Relaxed structures from a DFT study of the aqueous equilibrium [Ga(NH3)3(H2O)3]³⁺ ⇌ [Ga(NH3)3(OH)(H2O)2]²⁺ + H⁺

They can include metastable forms and fragments. Learned potentials proposed many of the starting structures.

A dissolved species (1 Ga, 15 H, 3 N and 3 O atoms, charge +3, singlet), relaxed in B3LYP-D4 in a continuum of water:
22
pbc="F F F"
Ga 0.005 0.035 -0.002
N -0.684 1.001 1.651
H -0.249 1.924 1.754
H -1.698 1.152 1.614
H -0.494 0.484 2.516
N -1.131 -1.637 0.257
H -2.095 -1.404 0.519
H -1.184 -2.203 -0.597
H -0.763 -2.247 0.995
N -1.264 0.921 -1.324
H -1.073 1.922 -1.44
H -1.199 0.494 -2.254
H -2.243 0.839 -1.028
O 1.557 -0.705 1.169
O 0.933 -0.917 -1.606
O 1.335 1.6 -0.313
H 1.558 1.839 -1.23
H 1.339 -1.785 -1.433
H 2.237 -1.23 0.711
H 1.327 -1.202 1.974
H 2.183 1.522 0.158
H 1.601 -0.402 -2.091

A dissolved species (1 Ga, 13 H, 3 N and 2 O atoms, charge +3, singlet), relaxed in B3LYP-D4 in a continuum of water:
19
pbc="F F F"
Ga -0.002 0.039 0.038
N 0.075 -1.509 -1.182
H -0.845 -1.944 -1.315
H 0.413 -1.226 -2.111
H 0.716 -2.234 -0.838
N -0.343 -0.229 1.958
H 0.438 0.109 2.533
H -1.188 0.267 2.266
H -0.476 -1.223 2.184
N 0.256 1.869 -0.644
H -0.563 2.461 -0.46
H 0.41 1.876 -1.661
H 1.068 2.326 -0.213
O -2.045 0.27 -0.274
O 2.041 -0.077 0.395
H -2.63 -0.447 0.032
H 2.632 0.073 -0.365
H 2.373 -0.879 0.837
H -2.33 0.477 -1.182

A dissolved species (1 Ga, 15 H, 3 N and 3 O atoms, charge +3, singlet), relaxed in B3LYP-D4 in a continuum of water:
22
pbc="F F F"
Ga 0.004 -0.016 0.003
N 1.635 -0.451 1.142
H 1.9 -1.439 1.065
H 2.452 0.099 0.857
H 1.48 -0.263 2.138
N -1.203 -1.436 0.82
H -0.693 -2.305 1.013
H -1.986 -1.685 0.206
H -1.607 -1.125 1.709
N 0.583 -1.133 -1.596
H 0.759 -2.109 -1.334
H -0.132 -1.147 -2.331
H 1.447 -0.784 -2.026
O 1.045 1.593 -0.814
O -1.636 0.644 -1.093
O -0.606 1.311 1.49
H 0.925 1.782 -1.762
H 0.054 1.94 1.831
H -1.491 1.44 -1.634
H -2.471 0.797 -0.615
H 0.938 2.447 -0.359
H -1.397 1.84 1.289

A dissolved species (1 Ga, 15 H, 3 N and 3 O atoms, charge +3, singlet), relaxed in B3LYP-D4 in a continuum of water:
22
pbc="F F F"
Ga -0.015 0.002 -0.002
N -0.709 0.933 1.672
H -0.298 1.865 1.785
H -1.727 1.057 1.646
H -0.497 0.407 2.527
N -1.216 -1.632 0.176
H -1.261 -2.185 -0.687
H -0.892 -2.262 0.917
H -2.18 -1.37 0.409
N -1.218 1.002 -1.303
H -1.016 2.008 -1.33
H -1.118 0.651 -2.261
H -2.209 0.907 -1.054
O 1.388 -0.956 1.207
O 0.911 -0.921 -1.618
O 1.391 1.523 -0.219
H 1.593 1.831 -1.12
H 1.223 -1.836 -1.495
H 2.005 -1.56 0.759
H 1.934 -0.404 1.794
H 2.253 1.376 0.209
H 1.659 -0.436 -2.01

A dissolved species with 12 outer waters (1 Ga, 39 H, 3 N and 15 O atoms, charge +3, singlet), relaxed in B3LYP-D4 in a continuum of water:
58
pbc="F F F"
Ga -0.748 0.766 -0.553
N -0.493 1.862 1.156
H 0.438 2.283 1.209
H -1.175 2.634 1.211
H -0.613 1.296 2.009
N -2.614 0.147 0.057
H -2.919 -0.672 -0.475
H -2.624 -0.12 1.045
H -3.325 0.883 -0.071
N -1.433 2.349 -1.682
H -0.961 3.216 -1.411
H -1.238 2.21 -2.679
H -2.443 2.513 -1.577
O 0.046 -0.921 0.331
O -0.972 -0.421 -2.216
O 1.123 1.303 -1.146
H 1.496 0.998 -2.014
H -0.4 -1.23 -2.209
H 0.428 -1.563 -0.321
H 0.732 -0.776 1.051
H 1.857 1.251 -0.465
H -0.796 0.05 -3.081
O 3.012 -2.014 -3.195
H 3.111 -2.543 -4.003
H 3.851 -2.121 -2.717
O -0.724 0.077 3.566
H -1.149 -0.759 3.242
H -0.961 0.16 4.501
O -2.567 4.033 1.306
H -2.896 4.199 2.203
H -2.302 4.906 0.975
O -1.593 -2.197 2.326
H -1.099 -1.913 1.532
H -1.034 -2.904 2.73
O 0.728 -2.463 -1.756
H 0.472 -3.397 -1.799
H 1.577 -2.379 -2.256
O 2.191 0.589 -3.511
H 2.937 1.15 -3.772
H 2.544 -0.332 -3.464
O 1.664 -0.5 2.376
H 0.927 -0.262 2.988
H 2.037 -1.353 2.697
O 2.952 1.272 0.766
H 2.582 0.632 1.422
H 3.824 0.925 0.527
O -4.168 2.613 -0.436
H -3.729 3.198 0.224
H -5.095 2.89 -0.464
O -0.365 1.025 -4.345
H 0.608 0.898 -4.247
H -0.592 0.701 -5.23
O 2.596 -2.985 3.16
H 3.162 -3.021 3.948
H 3.114 -3.418 2.462
O 0.041 -4.061 3.531
H 0.014 -4.95 3.146
H 0.966 -3.753 3.398

A dissolved species (1 Ga, 14 H, 3 N and 3 O atoms, charge +2, singlet), relaxed in B3LYP-D4 in a continuum of water:
21
pbc="F F F"
Ga -0.23 -0.057 0.13
N -1.535 1.174 -0.882
H -2.505 0.913 -0.68
H -1.424 1.149 -1.9
H -1.426 2.152 -0.596
N 1.367 0.661 -0.968
H 1.266 0.454 -1.967
H 1.471 1.678 -0.889
H 2.254 0.246 -0.669
N -0.417 -1.689 -1.126
H -0.645 -1.43 -2.091
H 0.438 -2.253 -1.165
H -1.167 -2.305 -0.798
O 0.28 1.589 1.456
O -1.548 -0.537 1.379
O 1.295 -1.182 1.191
H -1.201 -1.11 2.077
H -0.163 1.458 2.311
H 1.712 -0.676 1.909
H 1.213 1.761 1.668
H 0.967 -1.996 1.61

A dissolved species (1 Ga, 12 H, 3 N and 2 O atoms, charge +2, singlet), relaxed in B3LYP-D4 in a continuum of water:
18
pbc="F F F"
Ga -0.115 0.237 0.264
N -0.323 0.832 -1.637
H -0.067 0.087 -2.296
H -1.295 1.089 -1.844
H 0.257 1.646 -1.861
N -1.747 -1.03 0.14
H -1.902 -1.533 1.02
H -1.648 -1.74 -0.595
H -2.61 -0.513 -0.06
N 1.186 -1.27 0.501
H 1.986 -0.989 1.079
H 1.567 -1.583 -0.4
H 0.762 -2.091 0.948
O -0.625 1.275 1.683
O 1.634 1.553 0.229
H 2.02 1.736 1.102
H -1.462 0.98 2.07
H 2.382 1.315 -0.344

A dissolved species (1 Ga, 10 H, 3 N and 1 O atoms, charge +2, singlet), relaxed in B3LYP-D4 in a continuum of water:
15
pbc="F F F"
Ga -0.175 0.367 0.072
N -1.65 -0.784 -0.56
H -2.375 -0.893 0.159
H -1.332 -1.727 -0.816
H -2.104 -0.382 -1.389
N 1.23 0.335 -1.325
H 1.566 -0.615 -1.524
H 0.884 0.727 -2.21
H 2.046 0.893 -1.046
N 0.628 -0.518 1.652
H -0.054 -0.614 2.414
H 1.419 0.024 2.02
H 0.979 -1.46 1.438
O -0.865 2.01 0.401
H -0.196 2.638 0.715

A dissolved species (1 Ga, 14 H, 3 N and 3 O atoms, charge +2, singlet), relaxed in B3LYP-D4 in a continuum of water:
21
pbc="F F F"
Ga 0.127 0.222 -0.17
N -1.799 0.713 -0.737
H -2.414 0.888 0.064
H -1.792 1.569 -1.299
H -2.251 -0.012 -1.303
N -0.554 -1.458 0.83
H 0.192 -2.147 0.97
H -0.936 -1.246 1.757
H -1.298 -1.933 0.307
N 0.59 -0.924 -1.821
H 0.821 -0.324 -2.618
H 1.407 -1.518 -1.651
H -0.169 -1.543 -2.123
O 1.007 1.719 -0.888
O -0.224 1.357 1.637
O 2.03 -0.333 0.718
H 0.884 2.505 -0.338
H -0.919 1.077 2.257
H 2.668 0.382 0.55
H 2.058 -0.487 1.677
H 0.572 1.494 2.179

A dissolved species (1 Ga, 14 H, 3 N and 3 O atoms, charge +2, singlet), relaxed in B3LYP-D4 in a continuum of water:
21
pbc="F F F"
Ga -0.002 0.047 -0.309
N -0.756 -1.871 -0.302
H -0.673 -2.275 -1.24
H -0.275 -2.507 0.341
H -1.75 -1.894 -0.055
N 0.571 1.983 0.113
H -0.239 2.575 0.313
H 1.197 2.045 0.921
H 1.062 2.407 -0.681
N 1.947 -0.641 -0.221
H 2.071 -1.486 -0.788
H 2.252 -0.871 0.73
H 2.607 0.053 -0.586
O -2.013 0.763 0.019
O -0.022 -0.094 1.869
O -0.213 0.201 -2.17
H 0.069 1.058 -2.518
H -2.558 0.697 -0.782
H -0.046 -0.973 2.283
H -2.532 0.352 0.73
H -0.696 0.43 2.333

A dissolved species with 12 outer waters (1 Ga, 38 H, 3 N and 15 O atoms, charge +2, singlet), relaxed in B3LYP-D4 in a continuum of water:
57
pbc="F F F"
Ga -0.373 0.83 -0.314
N -1.765 2.187 -0.976
H -2.092 2.775 -0.206
H -2.591 1.71 -1.37
H -1.393 2.811 -1.704
N 1.092 1.406 -1.654
H 1.428 0.602 -2.201
H 0.753 2.122 -2.31
H 1.902 1.801 -1.171
N -0.962 -0.699 -1.588
H -1.739 -0.417 -2.191
H -0.186 -1.005 -2.193
H -1.283 -1.518 -1.066
O 0.437 2.375 0.881
O -1.579 0.316 1.128
O 1.068 -0.455 0.501
H -1.184 -0.396 1.653
H -0.121 2.514 1.687
H 1.171 -0.266 1.472
H 1.369 2.255 1.197
H 0.798 -1.422 0.468
O 1.634 -1.242 -2.941
H 1.966 -1.98 -2.371
H 1.772 -1.534 -3.853
O -3.916 0.427 -2.096
H -4.809 0.756 -2.274
H -3.987 -0.086 -1.255
O 2.968 1.928 1.784
H 3.588 2.643 1.995
H 3.42 1.339 1.129
O 3.747 0.077 -0.066
H 4.326 -0.622 0.272
H 2.835 -0.278 0.026
O 0.965 -2.693 3.29
H 1.72 -3.178 3.657
H 1.235 -1.751 3.302
O -2.278 -3.285 0.138
H -2.874 -2.497 0.185
H -2.534 -3.755 -0.67
O 2.412 -3.262 -1.256
H 3.233 -3.04 -0.791
H 1.713 -3.243 -0.561
O -3.714 -0.944 0.274
H -4.428 -0.885 0.927
H -2.944 -0.408 0.646
O 0.406 -3.003 0.623
H 0.56 -3.044 1.598
H -0.563 -3.127 0.469
O -1.502 2.393 2.788
H -1.661 1.557 2.262
H -1.292 2.098 3.687
O 1.425 0.106 3.142
H 2.076 0.802 2.897
H 0.644 0.588 3.458
O -0.295 3.596 -3.202
H 0.035 4.507 -3.145
H -0.629 3.512 -4.109

A dissolved species with 12 outer waters (1 Ga, 34 H, 3 N and 13 O atoms, charge +2, singlet), relaxed in B3LYP-D4 in a continuum of water:
51
pbc="F F F"
Ga -0.006 0.67 -0.661
N -1.644 -0.32 -0.996
H -2.084 -0.582 -0.095
H -1.463 -1.202 -1.509
H -2.329 0.233 -1.549
N 1.317 0.418 -2.104
H 1.548 -0.588 -2.221
H 1.008 0.788 -3.008
H 2.177 0.912 -1.827
N 0.948 -0.011 0.912
H 0.413 0.133 1.785
H 1.84 0.498 0.978
H 1.17 -1.024 0.835
O -0.431 2.451 -0.475
H 0.366 3.007 -0.355
O 1.663 3.908 0.773
H 1.918 4.842 0.725
H 1.028 3.842 1.512
O -3.502 1.217 -2.61
H -4.386 1.267 -2.218
H -3.111 2.118 -2.482
O -0.902 0.503 3.129
H -0.942 1.468 2.908
H -0.764 0.446 4.086
O 3.049 -4.328 2.281
H 2.959 -4.068 3.211
H 3.996 -4.232 2.093
O 3.168 1.734 -0.098
H 4.112 1.847 0.082
H 2.74 2.554 0.235
O -0.808 3.045 2.176
H -0.861 2.824 1.212
H -1.533 3.666 2.342
O 1.697 -2.444 -2.065
H 2.371 -2.987 -2.499
H 1.748 -2.654 -1.094
O -1.193 -3.479 0.57
H -1.647 -2.706 0.973
H -1.259 -3.339 -0.4
O 1.457 -2.813 0.586
H 2.017 -3.349 1.194
H 0.528 -3.145 0.675
O -2.155 3.564 -2.212
H -2.647 4.253 -1.741
H -1.506 3.205 -1.549
O -0.996 -2.89 -2.175
H -1.341 -3.342 -2.959
H -0.018 -2.823 -2.296
O -2.433 -1.21 1.654
H -3.332 -1.276 2.007
H -1.944 -0.602 2.262
